Relaxed structures: P63/mmc Ti3AlC2(0001) on P-3m1 HfTe2(0001)

7 cells of Ti3AlC2(0001) on 4 of HfTe2(0001), with [1-540] along [11-20]; the film is strained by −2.3% and −2.3% in the plane and +1.4% along its normal. The learned potential PET-MAD placed the film on the substrate, for up to three pairs of terminations. DFT then relaxed up to 6 Å on each side of the interface, with the rest of the substrate held and the rest of the film rigid, and the same atoms of each slab alone.

The interface (14 Al, 28 C, 8 Hf, 16 Te and 42 Ti atoms), relaxed in r2SCAN+rVV10:
108
Lattice="7.9281 0 0 -3.9641 6.8659 0 0 0 43.2" pbc="T T F"
Te 1.979 1.141 7.022
Te 5.943 1.141 7.022
Te -0.003 4.574 7.022
Te 3.961 4.574 7.022
Hf 1.978 3.424 8.776
Hf 5.942 3.424 8.776
Hf -0.004 6.857 8.776
Hf 3.96 6.857 8.776
Te -0.004 2.288 10.524
Te 3.96 2.288 10.524
Te -1.986 5.721 10.524
Te 1.978 5.721 10.524
Te 2.032 1.13 13.758
Te 5.931 1.155 13.753
Te 0.01 4.543 13.764
Te 3.94 4.511 13.768
Hf 3.971 6.851 15.375
Hf 1.944 3.376 15.504
Hf -1.987 3.465 15.486
Hf 0.04 6.817 15.479
Te -0.104 2.169 17.29
Te 2.101 5.672 17.262
Te -2.011 5.81 17.259
Te 3.979 2.254 17.387
Ti 0.016 0.008 19.633
Ti 2.858 0.965 19.735
Ti 5.701 1.996 19.73
Ti 3.395 3.938 19.726
Ti 0.583 2.946 19.79
Ti -1.693 4.912 19.79
Ti 1.152 5.906 19.79
C 4.551 0.684 20.798
C -0.534 1.634 20.81
C 2.299 2.617 20.79
C 5.101 3.597 20.802
C 0.019 4.589 20.81
C 2.854 5.582 20.806
C -2.259 6.545 20.805
Ti 6.257 0.34 22.114
Ti 1.151 1.307 22.117
Ti 3.982 2.299 22.119
Ti -1.115 3.273 22.139
Ti 1.723 4.259 22.133
Ti 4.54 5.242 22.114
Ti -0.551 6.224 22.137
C 0.019 0.006 23.41
C 2.849 0.989 23.413
C 5.681 1.965 23.415
C 0.587 2.949 23.414
C 3.416 3.93 23.414
C -1.681 4.91 23.415
C 1.149 5.893 23.415
Ti 4.553 0.661 24.511
Ti -0.544 1.642 24.511
Ti 2.288 2.623 24.511
Ti 5.119 3.604 24.511
Ti 0.022 4.585 24.511
Ti 2.854 5.566 24.511
Ti -2.243 6.546 24.511
Al 6.252 0.336 26.807
Al 1.156 1.317 26.807
Al 3.987 2.298 26.807
Al -1.109 3.279 26.807
Al 1.722 4.26 26.807
Al 4.553 5.241 26.807
Al -0.543 6.221 26.807
Ti 4.553 0.664 29.103
Ti -0.544 1.645 29.103
Ti 2.288 2.626 29.103
Ti 5.119 3.607 29.103
Ti 0.023 4.588 29.103
Ti 2.854 5.569 29.103
Ti -2.243 6.549 29.103
C 0.022 0.01 30.212
C 2.854 0.991 30.212
C 5.685 1.972 30.212
C 0.588 2.953 30.212
C 3.42 3.933 30.212
C -1.677 4.914 30.212
C 1.155 5.895 30.212
Ti 6.249 0.338 31.513
Ti 1.152 1.318 31.513
Ti 3.983 2.299 31.513
Ti -1.113 3.28 31.513
Ti 1.718 4.261 31.513
Ti 4.55 5.242 31.513
Ti -0.547 6.223 31.513
C 4.55 0.662 32.807
C -0.547 1.643 32.807
C 2.285 2.623 32.807
C 5.116 3.604 32.807
C 0.02 4.585 32.807
C 2.851 5.566 32.807
C -2.245 6.547 32.807
Ti 0.02 0.008 33.922
Ti 2.851 0.989 33.922
Ti 5.683 1.97 33.922
Ti 0.586 2.951 33.922
Ti 3.417 3.931 33.922
Ti -1.679 4.912 33.922
Ti 1.152 5.893 33.922
Al 6.254 0.334 36.182
Al 1.157 1.315 36.182
Al 3.989 2.296 36.182
Al -1.108 3.277 36.182
Al 1.724 4.258 36.182
Al 4.555 5.239 36.182
Al -0.542 6.219 36.182

The strained slab of P63/mmc Ti3AlC2(0001) alone (14 Al, 28 C and 42 Ti atoms), relaxed in r2SCAN+rVV10:
84
Lattice="7.9281 0 0 -3.9641 6.8659 0 0 0 30.24" pbc="T T F"
Ti 2.841 0.974 6.918
Ti 5.673 1.954 6.918
Ti 0.576 2.935 6.918
Ti 3.408 3.916 6.918
Ti -1.689 4.897 6.918
Ti 1.142 5.878 6.918
Ti -3.954 6.859 6.918
C 4.551 0.647 7.98
C -0.546 1.629 7.98
C 2.285 2.609 7.98
C 5.117 3.59 7.98
C 0.02 4.571 7.98
C 2.852 5.552 7.98
C -2.245 6.532 7.98
Ti 6.249 0.319 9.307
Ti 1.152 1.3 9.307
Ti 3.983 2.28 9.307
Ti -1.113 3.261 9.307
Ti 1.718 4.242 9.307
Ti 4.55 5.223 9.307
Ti -0.547 6.204 9.307
C 2.85 0.972 10.6
C 5.681 1.952 10.6
C 0.585 2.933 10.6
C 3.416 3.914 10.6
C -1.681 4.895 10.6
C 1.151 5.876 10.6
C -3.946 6.857 10.6
Ti 4.554 0.646 11.695
Ti -0.542 1.627 11.695
Ti 2.289 2.608 11.695
Ti 5.121 3.589 11.695
Ti 0.024 4.57 11.695
Ti 2.855 5.551 11.695
Ti -2.241 6.531 11.695
Al 6.254 0.321 13.992
Al 1.157 1.302 13.992
Al 3.989 2.283 13.992
Al -1.108 3.264 13.992
Al 1.723 4.245 13.992
Al 4.555 5.226 13.992
Al -0.542 6.207 13.992
Ti 4.554 0.649 16.288
Ti -0.542 1.63 16.288
Ti 2.289 2.611 16.288
Ti 5.121 3.592 16.288
Ti 0.024 4.573 16.288
Ti 2.855 5.554 16.288
Ti -2.241 6.535 16.288
C 2.855 0.976 17.396
C 5.686 1.957 17.396
C 0.59 2.938 17.396
C 3.421 3.918 17.396
C -1.675 4.899 17.396
C 1.156 5.88 17.396
C -3.941 6.861 17.396
Ti 6.25 0.323 18.697
Ti 1.153 1.304 18.697
Ti 3.985 2.284 18.697
Ti -1.112 3.265 18.697
Ti 1.72 4.246 18.697
Ti 4.551 5.227 18.697
Ti -0.545 6.208 18.697
C 4.551 0.647 19.992
C -0.545 1.628 19.992
C 2.286 2.609 19.992
C 5.118 3.59 19.992
C 0.021 4.57 19.992
C 2.853 5.551 19.992
C -2.244 6.532 19.992
Ti 2.853 0.974 21.107
Ti 5.684 1.955 21.107
Ti 0.587 2.936 21.107
Ti 3.419 3.917 21.107
Ti -1.678 4.897 21.107
Ti 1.154 5.878 21.107
Ti -3.943 6.859 21.107
Al 6.255 0.319 23.366
Al 1.159 1.3 23.366
Al 3.99 2.281 23.366
Al -1.106 3.262 23.366
Al 1.725 4.243 23.366
Al 4.557 5.224 23.366
Al -0.54 6.205 23.366
